Relaxed structures: Pm-3m NiAl(110) on Pm-3m LuMg(100)

6 cells of NiAl(110) on 5 of LuMg(100), with [001] along [012]; the film is strained by +2.6% and −3.2% in the plane and +1.1% along its normal. The learned potential PET-MAD placed the film on the substrate, for up to three pairs of terminations. DFT then relaxed up to 6 Å on each side of the interface, with the rest of the substrate held and the rest of the film rigid, and the same atoms of each slab alone.

The interface (36 Al, 20 Lu, 20 Mg and 36 Ni atoms), relaxed in r2SCAN+rVV10:
112
Lattice="3.7097 7.4193 0 -7.4193 3.7097 0 0 0 40.32" pbc="T T F"
Mg -1.854 1.851 7.35
Mg -5.564 5.561 7.35
Mg -1.854 5.561 7.35
Mg 1.855 5.561 7.35
Mg -1.854 9.27 7.35
Lu -7.418 3.709 9.251
Lu -3.709 3.709 9.251
Lu 0.001 3.709 9.251
Lu -3.709 7.418 9.251
Lu 0.001 7.418 9.251
Mg -1.853 1.853 11.1
Mg -5.563 5.562 11.1
Mg -1.853 5.562 11.1
Mg 1.857 5.562 11.1
Mg -1.853 9.272 11.1
Lu 0 0 12.915
Lu -3.71 3.71 12.915
Lu 0 3.71 12.915
Lu -3.71 7.419 12.915
Lu 0 7.419 12.915
Mg -1.855 1.855 14.77
Mg -5.564 5.564 14.77
Mg -1.855 5.564 14.77
Mg 1.855 5.564 14.77
Mg -1.855 9.274 14.77
Lu -0.001 7.428 16.489
Lu -7.39 3.695 16.556
Lu -3.694 3.71 16.624
Lu -0.013 3.712 16.612
Lu -3.775 7.428 16.599
Mg -1.853 5.68 18.324
Mg -1.84 9.212 18.346
Mg -1.838 1.736 18.353
Mg 1.799 5.669 18.397
Mg -5.619 5.53 18.489
Lu -0.102 3.677 20.22
Lu -3.592 3.805 20.229
Lu -3.97 7.425 20.316
Lu -0.099 7.473 20.338
Lu -3.463 10.988 20.364
Ni -5.672 5.583 21.51
Ni -0.88 5.997 22.491
Ni -2.075 3.578 22.624
Al 1.638 6.313 22.578
Al -2.061 8.249 22.649
Ni 0.44 8.575 22.647
Al -0.757 1.472 22.663
Al -3.38 5.713 22.714
Al -4.669 3.331 22.824
Ni -4.523 7.931 22.836
Al 0.498 3.822 22.922
Ni -3.365 10.335 22.859
Al -0.223 7.27 24.622
Al -2.7 2.343 24.715
Al -1.447 4.823 24.692
Ni -2.692 6.966 24.747
Ni 2.248 7.602 24.718
Al -6.41 4.228 24.751
Ni -3.89 4.493 24.837
Ni 1.059 5.138 24.817
Al -5.159 6.63 24.764
Al -3.93 9.132 24.831
Ni -1.478 9.446 24.791
Ni -0.27 2.649 24.86
Ni -0.822 6.055 26.74
Ni 0.379 8.512 26.743
Al -0.861 1.402 26.825
Al -4.548 3.259 26.824
Ni -2.074 3.578 26.773
Al 0.395 3.894 26.828
Ni -5.793 5.429 26.797
Al -3.298 5.743 26.824
Al 1.634 6.372 26.814
Ni -4.548 7.891 26.837
Al -2.074 8.203 26.809
Ni -3.311 10.386 26.827
Al -2.699 2.341 28.844
Al -6.409 4.196 28.844
Al -1.463 4.814 28.844
Al -5.172 6.669 28.844
Al -0.226 7.287 28.844
Al -3.936 9.142 28.844
Ni -0.226 2.65 28.854
Ni -3.936 4.505 28.854
Ni 1.01 5.123 28.854
Ni -2.7 6.978 28.854
Ni 2.247 7.596 28.854
Ni -1.463 9.451 28.854
Ni -2.079 3.576 30.848
Ni -5.789 5.431 30.848
Ni -0.843 6.049 30.848
Ni -4.552 7.904 30.848
Ni 0.394 8.522 30.848
Ni -3.316 10.377 30.848
Al -0.843 1.412 30.9
Al -4.553 3.267 30.9
Al 0.394 3.885 30.9
Al -3.316 5.74 30.9
Al 1.63 6.359 30.9
Al -2.079 8.213 30.9
Ni -0.224 2.649 32.855
Ni -3.934 4.504 32.855
Ni 1.013 5.122 32.855
Ni -2.697 6.977 32.855
Ni 2.249 7.595 32.855
Ni -1.46 9.45 32.855
Al -2.697 2.342 32.979
Al -6.407 4.197 32.979
Al -1.46 4.815 32.979
Al -5.17 6.67 32.979
Al -0.224 7.288 32.979
Al -3.934 9.143 32.979

The strained slab of Pm-3m NiAl(110) alone (36 Al and 36 Ni atoms), relaxed in r2SCAN+rVV10:
72
Lattice="3.7097 7.4193 0 -7.4193 3.7097 0 0 0 24" pbc="T T F"
Al -0.861 1.416 6.813
Al -4.57 3.271 6.813
Al 0.376 3.889 6.813
Al -3.334 5.744 6.813
Al 1.613 6.363 6.813
Al -2.097 8.217 6.813
Ni -2.097 3.58 6.997
Ni -5.807 5.435 6.997
Ni -0.861 6.054 6.997
Ni -4.57 7.908 6.997
Ni 0.376 8.527 6.997
Ni -3.334 10.381 6.997
Al -2.714 2.343 8.94
Ni -0.241 2.652 8.936
Al -6.423 4.198 8.941
Ni -3.951 4.507 8.936
Al -1.477 4.816 8.94
Ni 0.996 5.125 8.936
Al -5.187 6.671 8.941
Ni -2.714 6.98 8.936
Al -0.24 7.289 8.94
Ni 2.232 7.598 8.936
Al -3.95 9.144 8.941
Ni -1.477 9.453 8.936
Al -0.854 1.413 10.98
Al -4.564 3.268 10.98
Ni -2.09 3.577 10.971
Al 0.383 3.886 10.98
Ni -5.8 5.432 10.972
Al -3.327 5.741 10.98
Ni -0.854 6.05 10.971
Al 1.619 6.359 10.98
Ni -4.563 7.905 10.972
Al -2.09 8.214 10.98
Ni 0.383 8.523 10.971
Ni -3.327 10.378 10.972
Al -2.707 2.34 13.015
Ni -0.234 2.649 13.026
Al -6.417 4.195 13.015
Ni -3.944 4.504 13.026
Al -1.471 4.813 13.015
Ni 1.002 5.122 13.026
Al -5.18 6.668 13.015
Ni -2.708 6.977 13.026
Al -0.234 7.286 13.015
Ni 2.239 7.595 13.026
Al -3.944 9.141 13.015
Ni -1.471 9.45 13.026
Ni -2.087 3.575 15.019
Ni -5.797 5.43 15.019
Ni -0.851 6.048 15.019
Ni -4.56 7.903 15.019
Ni 0.386 8.521 15.019
Ni -3.324 10.376 15.019
Al -0.851 1.411 15.071
Al -4.561 3.266 15.071
Al 0.386 3.885 15.071
Al -3.324 5.739 15.071
Al 1.622 6.358 15.071
Al -2.087 8.213 15.071
Ni -0.232 2.648 17.026
Ni -3.942 4.503 17.026
Ni 1.005 5.121 17.026
Ni -2.705 6.976 17.026
Ni 2.241 7.594 17.026
Ni -1.469 9.449 17.026
Al -2.705 2.341 17.15
Al -6.415 4.196 17.15
Al -1.468 4.814 17.15
Al -5.178 6.669 17.15
Al -0.232 7.287 17.15
Al -3.942 9.142 17.15

The interface (36 Al, 20 Lu, 20 Mg and 36 Ni atoms), relaxed in r2SCAN+rVV10:
112
Lattice="3.7097 7.4193 0 -7.4193 3.7097 0 0 0 40.32" pbc="T T F"
Lu -7.416 3.712 7.453
Lu -3.706 3.712 7.453
Lu 0.003 3.712 7.453
Lu -3.706 7.422 7.453
Lu 0.003 7.422 7.453
Mg -1.853 1.858 9.277
Mg -5.562 5.568 9.277
Mg -1.853 5.568 9.277
Mg 1.857 5.568 9.277
Mg -1.853 9.277 9.277
Lu -0.003 0.002 11.103
Lu -3.712 3.712 11.103
Lu -0.003 3.712 11.103
Lu -3.712 7.421 11.103
Lu -0.003 7.421 11.103
Mg -1.855 1.855 12.929
Mg -5.564 5.564 12.929
Mg -1.855 5.564 12.929
Mg 1.855 5.564 12.929
Mg -1.855 9.274 12.929
Lu 0 0 14.783
Lu -3.71 3.71 14.783
Lu 0 3.71 14.783
Lu -3.71 7.419 14.783
Lu 0 7.419 14.783
Mg -1.804 1.845 16.523
Mg -1.908 9.291 16.521
Mg -5.541 5.574 16.589
Mg -1.855 5.567 16.594
Mg 1.831 5.561 16.59
Lu -3.651 3.631 18.287
Lu -0.057 7.511 18.283
Lu 0.001 0.007 18.396
Lu 0.028 3.628 18.472
Lu -3.737 7.512 18.474
Mg -1.843 5.585 20.23
Mg -1.909 1.699 20.429
Mg -5.184 5.346 20.369
Mg 1.469 5.809 20.368
Mg -1.802 9.435 20.431
Al 0.019 0.075 22.434
Ni -0.008 4.768 22.512
Ni -3.673 6.51 22.495
Ni -4.965 4.06 22.62
Al -2.472 4.347 22.634
Al -1.208 6.934 22.608
Ni 1.29 7.211 22.595
Al -3.692 1.931 22.684
Al 1.21 2.606 22.688
Al -4.876 8.681 22.704
Ni -1.202 2.235 22.756
Ni -2.469 9.053 22.782
Al -4.313 5.339 24.606
Al 0.641 5.947 24.603
Al -1.843 0.991 24.667
Ni 0.615 1.3 24.65
Al -5.539 2.872 24.685
Ni -3.074 3.18 24.694
Al -0.59 3.511 24.657
Ni 1.871 3.785 24.722
Ni -1.833 5.643 24.658
Ni 3.134 6.276 24.657
Al -3.085 7.766 24.66
Ni -0.602 8.098 24.689
Al 0.018 0.079 26.712
Al -3.692 1.93 26.716
Ni -1.219 2.246 26.702
Al 1.249 2.544 26.708
Ni -4.924 4.106 26.688
Al -2.453 4.41 26.709
Ni 0.022 4.721 26.697
Al 2.495 5.029 26.708
Ni -3.695 6.562 26.699
Al -1.22 6.874 26.71
Ni 1.254 7.178 26.681
Ni -2.458 9.036 26.707
Al -1.839 1.006 28.74
Al -5.549 2.86 28.74
Al -0.602 3.479 28.74
Al -4.312 5.333 28.74
Al 0.634 5.952 28.74
Al -3.075 7.806 28.74
Ni 0.634 1.315 28.75
Ni -3.076 3.17 28.75
Ni 1.871 3.788 28.75
Ni -1.839 5.643 28.75
Ni 3.107 6.261 28.75
Ni -0.603 8.116 28.75
Ni -1.219 2.241 30.744
Ni -4.928 4.096 30.744
Ni 0.018 4.714 30.744
Ni -3.692 6.569 30.744
Ni 1.254 7.187 30.744
Ni -2.455 9.042 30.744
Al 0.018 0.077 30.796
Al -3.692 1.932 30.796
Al 1.254 2.55 30.796
Al -2.455 4.405 30.796
Al 2.491 5.023 30.796
Al -1.219 6.878 30.796
Ni 0.637 1.314 32.751
Ni -3.073 3.168 32.751
Ni 1.873 3.787 32.751
Ni -1.837 5.641 32.751
Ni 3.11 6.26 32.751
Ni -0.6 8.115 32.751
Al -1.837 1.006 32.875
Al -5.546 2.861 32.875
Al -0.6 3.48 32.875
Al -4.31 5.334 32.875
Al 0.637 5.953 32.875
Al -3.073 7.808 32.875
